Relaxed structures: Pm-3m YPd3(100) on P-3m1 CaZn2P2(0001)

5 cells of YPd3(100) on 6 of CaZn2P2(0001), with [010] along [11-20]; the film is strained by +1.9% and −1.9% in the plane and +0.2% along its normal. The learned potential PET-MAD placed the film on the substrate, for up to three pairs of terminations. DFT then relaxed up to 6 Å on each side of the interface, with the rest of the substrate held and the rest of the film rigid, and the same atoms of each slab alone.

The interface (24 Ca, 48 P, 45 Pd, 15 Y and 48 Zn atoms), relaxed in r2SCAN+rVV10:
180
Lattice="4.0037 0 0 0 20.8039 0 0 0 50.4" pbc="T T F"
Zn 2 1.157 6.676
Zn 4.002 4.624 6.676
Zn 2 8.091 6.676
Zn 4.002 11.559 6.676
Zn 2 15.026 6.676
Zn 4.002 18.493 6.676
P 4.001 2.312 7.032
P 1.999 5.779 7.032
P 4.001 9.246 7.032
P 1.999 12.713 7.032
P 4.001 16.181 7.032
P 1.999 19.648 7.032
Ca 4.003 0 8.944
Ca 2.001 3.467 8.944
Ca 4.003 6.934 8.944
Ca 2.001 10.402 8.944
Ca 4.003 13.869 8.944
Ca 2.001 17.336 8.944
P 2.002 1.155 10.715
P 0 4.622 10.715
P 2.002 8.09 10.715
P 0 11.557 10.715
P 2.002 15.024 10.715
P 0 18.492 10.715
Zn 0 2.312 11.411
Zn 2.002 5.779 11.411
Zn 0 9.246 11.411
Zn 2.002 12.713 11.411
Zn 0 16.181 11.411
Zn 2.002 19.648 11.411
Zn 2.002 1.156 13.219
Zn 0 4.623 13.219
Zn 2.002 8.09 13.219
Zn 0 11.558 13.219
Zn 2.002 15.025 13.219
Zn 0 18.492 13.219
P 0 2.312 13.924
P 2.002 5.779 13.924
P 0 9.246 13.924
P 2.002 12.713 13.924
P 0 16.181 13.924
P 2.002 19.648 13.924
Ca 0 0 15.71
Ca 2.002 3.467 15.71
Ca 0 6.935 15.71
Ca 2.002 10.402 15.71
Ca 0 13.869 15.71
Ca 2.002 17.337 15.71
P 2.002 1.156 17.497
P 0 4.623 17.497
P 2.002 8.09 17.497
P 0 11.558 17.497
P 2.002 15.025 17.497
P 0 18.492 17.497
Zn 0 2.312 18.201
Zn 2.002 5.779 18.201
Zn 0 9.246 18.201
Zn 2.002 12.713 18.201
Zn 0 16.181 18.201
Zn 2.002 19.648 18.201
Zn 2.002 1.156 20.009
Zn 0 4.623 20.009
Zn 2.002 8.09 20.009
Zn 0 11.558 20.009
Zn 2.002 15.025 20.009
Zn 0 18.492 20.009
P 0 2.312 20.714
P 2.002 5.779 20.714
P 0 9.246 20.714
P 2.002 12.713 20.714
P 0 16.181 20.714
P 2.002 19.648 20.714
Ca 0 0 22.5
Ca 2.002 3.467 22.5
Ca 0 6.935 22.5
Ca 2.002 10.402 22.5
Ca 0 13.869 22.5
Ca 2.002 17.337 22.5
P 2.002 1.156 24.287
P 0 4.623 24.287
P 2.002 8.09 24.287
P 0 11.558 24.287
P 2.002 15.025 24.287
P 0 18.492 24.287
Zn 0 2.312 24.991
Zn 2.002 5.779 24.991
Zn 0 9.246 24.991
Zn 2.002 12.713 24.991
Zn 0 16.181 24.991
Zn 2.002 19.648 24.991
Zn 2.002 1.156 26.799
Zn 0 4.623 26.799
Zn 2.002 8.09 26.799
Zn 0 11.558 26.799
Zn 2.002 15.025 26.799
Zn 0 18.492 26.799
P 0.001 2.308 27.478
P 2.012 5.784 27.491
P 0.003 9.255 27.522
P 1.991 12.703 27.494
P 4.002 16.186 27.504
P 1.999 19.649 27.516
Ca 2.006 3.449 29.248
Ca 3.958 13.844 29.238
Ca 3.994 0.05 29.298
Ca 0.048 6.941 29.283
Ca 2.016 10.422 29.32
Ca 2.003 17.367 29.312
P 0.05 4.615 30.982
P 1.945 15.02 30.956
P 1.87 1.211 31.116
P 2.14 8.057 31.254
P 3.845 11.59 31.276
P 0.089 18.478 31.389
Zn 2.154 19.741 31.445
Zn 2.071 5.688 31.544
Zn 0.198 9.279 31.485
Zn 3.947 16.048 31.532
Zn 3.769 2.366 31.729
Zn 1.745 12.814 31.667
Pd 3.275 0.352 33.401
Pd 3.497 4.47 33.368
Pd 1.247 10.852 33.352
Pd 3.481 13.026 33.411
Pd 1.461 15.055 33.371
Pd 1.488 2.423 33.474
Pd 1.056 6.839 33.469
Pd 3.031 8.744 33.564
Pd 3.27 17.22 33.558
Pd 1.211 19.123 33.605
Y 1.299 0.5 35.496
Pd 3.368 2.586 35.523
Y 1.351 4.645 35.453
Pd 3.25 6.69 35.534
Pd 3.271 10.864 35.45
Y 1.354 12.934 35.469
Pd 3.35 15.015 35.455
Y 1.198 8.798 35.57
Y 1.277 17.083 35.562
Pd 3.241 19.221 35.579
Pd 3.3 0.49 37.541
Pd 1.322 2.567 37.537
Pd 3.311 4.634 37.526
Pd 1.274 6.704 37.541
Pd 3.259 8.803 37.547
Pd 1.288 10.89 37.52
Pd 3.316 12.949 37.502
Pd 1.315 15.01 37.526
Pd 3.295 17.102 37.547
Pd 1.279 19.201 37.549
Y 1.295 0.473 39.553
Pd 3.298 2.555 39.56
Y 1.295 4.634 39.553
Pd 3.298 6.716 39.56
Y 1.295 8.794 39.553
Pd 3.298 10.876 39.56
Y 1.295 12.955 39.553
Pd 3.298 15.037 39.56
Y 1.295 17.116 39.553
Pd 3.298 19.198 39.56
Pd 3.297 0.473 41.632
Pd 1.296 2.554 41.619
Pd 3.297 4.634 41.632
Pd 1.296 6.714 41.619
Pd 3.297 8.795 41.632
Pd 1.296 10.875 41.619
Pd 3.297 12.956 41.632
Pd 1.296 15.036 41.619
Pd 3.297 17.117 41.632
Pd 1.296 19.197 41.619
Pd 3.295 2.553 43.475
Pd 3.295 6.714 43.475
Pd 3.295 10.875 43.475
Pd 3.295 15.035 43.475
Pd 3.295 19.196 43.475
Y 1.296 0.476 43.715
Y 1.296 4.637 43.715
Y 1.296 8.798 43.715
Y 1.296 12.958 43.715
Y 1.296 17.119 43.715

The strained slab of Pm-3m YPd3(100) alone (45 Pd and 15 Y atoms), relaxed in r2SCAN+rVV10:
60
Lattice="4.0037 0 0 0 20.8039 0 0 0 24" pbc="T T F"
Pd 3.294 0.492 6.91
Pd 1.292 2.573 6.913
Pd 3.294 4.653 6.91
Pd 1.292 6.733 6.913
Pd 3.294 8.814 6.91
Pd 1.292 10.894 6.913
Pd 3.294 12.975 6.91
Pd 1.292 15.055 6.913
Pd 3.294 17.136 6.91
Pd 1.292 19.216 6.913
Y 1.292 0.492 8.874
Pd 3.294 2.573 8.899
Y 1.292 4.653 8.874
Pd 3.294 6.733 8.899
Y 1.292 8.814 8.874
Pd 3.294 10.894 8.899
Y 1.292 12.974 8.874
Pd 3.294 15.055 8.899
Y 1.292 17.135 8.874
Pd 3.294 19.216 8.899
Pd 3.294 0.492 10.924
Pd 1.293 2.572 10.928
Pd 3.294 4.653 10.924
Pd 1.293 6.733 10.928
Pd 3.294 8.814 10.924
Pd 1.293 10.894 10.928
Pd 3.294 12.975 10.924
Pd 1.293 15.055 10.928
Pd 3.294 17.135 10.924
Pd 1.293 19.215 10.928
Y 1.292 0.491 12.935
Pd 3.295 2.573 12.942
Y 1.292 4.652 12.935
Pd 3.295 6.734 12.942
Y 1.292 8.812 12.935
Pd 3.295 10.894 12.942
Y 1.292 12.973 12.935
Pd 3.295 15.055 12.942
Y 1.292 17.134 12.935
Pd 3.295 19.216 12.942
Pd 3.295 0.491 15.014
Pd 1.293 2.571 15.001
Pd 3.295 4.652 15.014
Pd 1.293 6.732 15.001
Pd 3.295 8.813 15.014
Pd 1.293 10.893 15.001
Pd 3.295 12.974 15.014
Pd 1.293 15.054 15.001
Pd 3.295 17.134 15.014
Pd 1.293 19.215 15.001
Pd 3.293 2.571 16.857
Pd 3.293 6.732 16.857
Pd 3.293 10.893 16.857
Pd 3.293 15.053 16.857
Pd 3.293 19.214 16.857
Y 1.294 0.494 17.097
Y 1.294 4.655 17.097
Y 1.294 8.816 17.097
Y 1.294 12.976 17.097
Y 1.294 17.137 17.097

The interface (24 Ca, 48 P, 45 Pd, 15 Y and 48 Zn atoms), relaxed in r2SCAN+rVV10:
180
Lattice="4.0037 0 0 0 20.8039 0 0 0 50.4" pbc="T T F"
Zn 2 1.157 6.528
Zn 4.002 4.624 6.528
Zn 2 8.091 6.528
Zn 4.002 11.559 6.528
Zn 2 15.026 6.528
Zn 4.002 18.493 6.528
P 4.001 2.312 6.885
P 1.999 5.779 6.885
P 4.001 9.246 6.885
P 1.999 12.713 6.885
P 4.001 16.181 6.885
P 1.999 19.648 6.885
Ca 4.003 0 8.797
Ca 2.001 3.467 8.797
Ca 4.003 6.934 8.797
Ca 2.001 10.402 8.797
Ca 4.003 13.869 8.797
Ca 2.001 17.336 8.797
P 2.002 1.155 10.568
P 0 4.622 10.568
P 2.002 8.09 10.568
P 0 11.557 10.568
P 2.002 15.024 10.568
P 0 18.492 10.568
Zn 0 2.312 11.264
Zn 2.002 5.779 11.264
Zn 0 9.246 11.264
Zn 2.002 12.713 11.264
Zn 0 16.181 11.264
Zn 2.002 19.648 11.264
Zn 2.002 1.156 13.072
Zn 0 4.623 13.072
Zn 2.002 8.09 13.072
Zn 0 11.558 13.072
Zn 2.002 15.025 13.072
Zn 0 18.492 13.072
P 0 2.312 13.777
P 2.002 5.779 13.777
P 0 9.246 13.777
P 2.002 12.713 13.777
P 0 16.181 13.777
P 2.002 19.648 13.777
Ca 0 0 15.563
Ca 2.002 3.467 15.563
Ca 0 6.935 15.563
Ca 2.002 10.402 15.563
Ca 0 13.869 15.563
Ca 2.002 17.337 15.563
P 2.002 1.156 17.35
P 0 4.623 17.35
P 2.002 8.09 17.35
P 0 11.558 17.35
P 2.002 15.025 17.35
P 0 18.492 17.35
Zn 0 2.312 18.054
Zn 2.002 5.779 18.054
Zn 0 9.246 18.054
Zn 2.002 12.713 18.054
Zn 0 16.181 18.054
Zn 2.002 19.648 18.054
Zn 2.002 1.156 19.862
Zn 0 4.623 19.862
Zn 2.002 8.09 19.862
Zn 0 11.558 19.862
Zn 2.002 15.025 19.862
Zn 0 18.492 19.862
P 0 2.312 20.567
P 2.002 5.779 20.567
P 0 9.246 20.567
P 2.002 12.713 20.567
P 0 16.181 20.567
P 2.002 19.648 20.567
Ca 0 0 22.353
Ca 2.002 3.467 22.353
Ca 0 6.935 22.353
Ca 2.002 10.402 22.353
Ca 0 13.869 22.353
Ca 2.002 17.337 22.353
P 2.002 1.156 24.14
P 0 4.623 24.14
P 2.002 8.09 24.14
P 0 11.558 24.14
P 2.002 15.025 24.14
P 0 18.492 24.14
Zn 0 2.312 24.844
Zn 2.002 5.779 24.844
Zn 0 9.246 24.844
Zn 2.002 12.713 24.844
Zn 0 16.181 24.844
Zn 2.002 19.648 24.844
Zn 2.002 1.156 26.652
Zn 0 4.623 26.652
Zn 2.002 8.09 26.652
Zn 0 11.558 26.652
Zn 2.002 15.025 26.652
Zn 0 18.492 26.652
P 2.002 5.795 27.331
P 2.002 19.648 27.327
P 0 2.298 27.351
P 0 9.233 27.367
P 2.002 12.721 27.394
P 0 16.17 27.36
Ca 2.002 3.543 28.988
Ca 0 20.753 29.037
Ca 2.002 17.311 29.114
Ca 0 6.91 29.187
Ca 2.002 10.382 29.189
Ca 0 13.872 29.28
P 4.003 4.555 30.776
P 4.003 18.604 30.758
Zn 4.003 2.265 30.872
P 4.003 11.485 30.967
P 2.001 7.855 31.208
P 2.001 1.158 31.293
P 2.002 15.153 31.257
Zn 2.001 19.629 31.48
Zn 4.003 9.074 31.58
Zn 2.001 5.335 31.712
Zn 0 16.486 31.657
Zn 2.001 12.609 31.832
Pd 2.001 0.306 33.633
Pd 2.001 8.706 33.555
Pd 2.001 16.696 33.56
Y 4.003 2.53 33.745
Y 4.003 6.541 33.678
Y 4.003 18.954 33.703
Y 4.003 10.841 33.831
Y 4.002 14.546 33.753
Pd 2.001 4.509 34.08
Pd 2.001 12.707 34.305
Pd 4.003 16.893 35.628
Pd 2.001 18.972 35.647
Pd 4.003 0.268 35.668
Pd 2.001 2.288 35.728
Pd 4.003 8.573 35.678
Pd 2.001 6.614 35.777
Pd 2.001 10.506 35.837
Pd 2.001 14.925 35.832
Pd 4.003 4.451 35.872
Pd 4.003 12.748 36.027
Pd 2.001 0.234 37.786
Y 4.003 2.312 37.819
Pd 2.001 4.415 37.847
Y 4.003 6.52 37.829
Pd 2.001 8.552 37.849
Pd 2.001 16.963 37.791
Y 4.003 18.985 37.766
Y 4.003 10.605 37.865
Pd 2.001 12.748 37.898
Y 4.003 14.899 37.861
Pd 4.003 0.263 39.847
Pd 2.001 2.342 39.844
Pd 4.003 4.423 39.847
Pd 2.001 6.503 39.844
Pd 4.003 8.584 39.847
Pd 2.001 10.664 39.844
Pd 4.003 12.745 39.847
Pd 2.001 14.825 39.844
Pd 4.003 16.906 39.847
Pd 2.001 18.985 39.844
Pd 2.001 0.265 41.88
Y 0 2.345 41.916
Pd 2.001 4.425 41.88
Y 0 6.505 41.916
Pd 2.001 8.586 41.88
Y 0 10.666 41.916
Pd 2.001 12.747 41.88
Y 0 14.827 41.916
Pd 2.001 16.908 41.88
Y 0 18.988 41.916
Pd 4.001 0.264 43.855
Pd 1.999 2.345 43.869
Pd 4.001 4.425 43.855
Pd 1.999 6.506 43.869
Pd 4.001 8.585 43.855
Pd 1.999 10.667 43.869
Pd 4.001 12.746 43.855
Pd 1.999 14.827 43.869
Pd 4.001 16.907 43.855
Pd 1.999 18.988 43.869

The strained slab of Pm-3m YPd3(100) alone (45 Pd and 15 Y atoms), relaxed in r2SCAN+rVV10:
60
Lattice="4.0037 0 0 0 20.8039 0 0 0 24" pbc="T T F"
Y 4.002 2.343 7.001
Y 4.002 6.504 7.001
Y 4.002 10.665 7.001
Y 4.002 14.825 7.001
Y 4.002 18.986 7.001
Pd 2 0.263 7.15
Pd 2 4.423 7.15
Pd 2 8.584 7.15
Pd 2 12.745 7.15
Pd 2 16.906 7.15
Pd 4.002 0.263 9.023
Pd 2 2.343 9.011
Pd 4.002 4.423 9.022
Pd 2 6.504 9.011
Pd 4.002 8.584 9.022
Pd 2 10.665 9.011
Pd 4.002 12.745 9.022
Pd 2 14.825 9.011
Pd 4.002 16.906 9.022
Pd 2 18.986 9.011
Pd 2.001 0.263 11.064
Y 4.002 2.343 11.068
Pd 2.001 4.423 11.064
Y 4.002 6.504 11.068
Pd 2.001 8.584 11.064
Y 4.002 10.665 11.068
Pd 2.001 12.745 11.064
Y 4.002 14.825 11.068
Pd 2.001 16.906 11.064
Y 4.002 18.986 11.068
Pd 4.003 0.263 13.077
Pd 2 2.342 13.075
Pd 4.003 4.424 13.077
Pd 2 6.503 13.075
Pd 4.003 8.585 13.077
Pd 2 10.664 13.075
Pd 4.003 12.745 13.077
Pd 2 14.825 13.075
Pd 4.003 16.906 13.077
Pd 2 18.986 13.075
Pd 2.001 0.265 15.11
Y 4.003 2.345 15.147
Pd 2.001 4.426 15.11
Y 4.003 6.506 15.147
Pd 2.001 8.586 15.11
Y 4.003 10.666 15.147
Pd 2.001 12.747 15.11
Y 4.003 14.827 15.147
Pd 2.001 16.908 15.11
Y 4.003 18.988 15.147
Pd 4.001 0.264 17.086
Pd 1.999 2.345 17.099
Pd 4.001 4.425 17.086
Pd 1.999 6.506 17.099
Pd 4.001 8.586 17.086
Pd 1.999 10.667 17.099
Pd 4.001 12.747 17.086
Pd 1.999 14.828 17.099
Pd 4.001 16.907 17.086
Pd 1.999 18.988 17.099
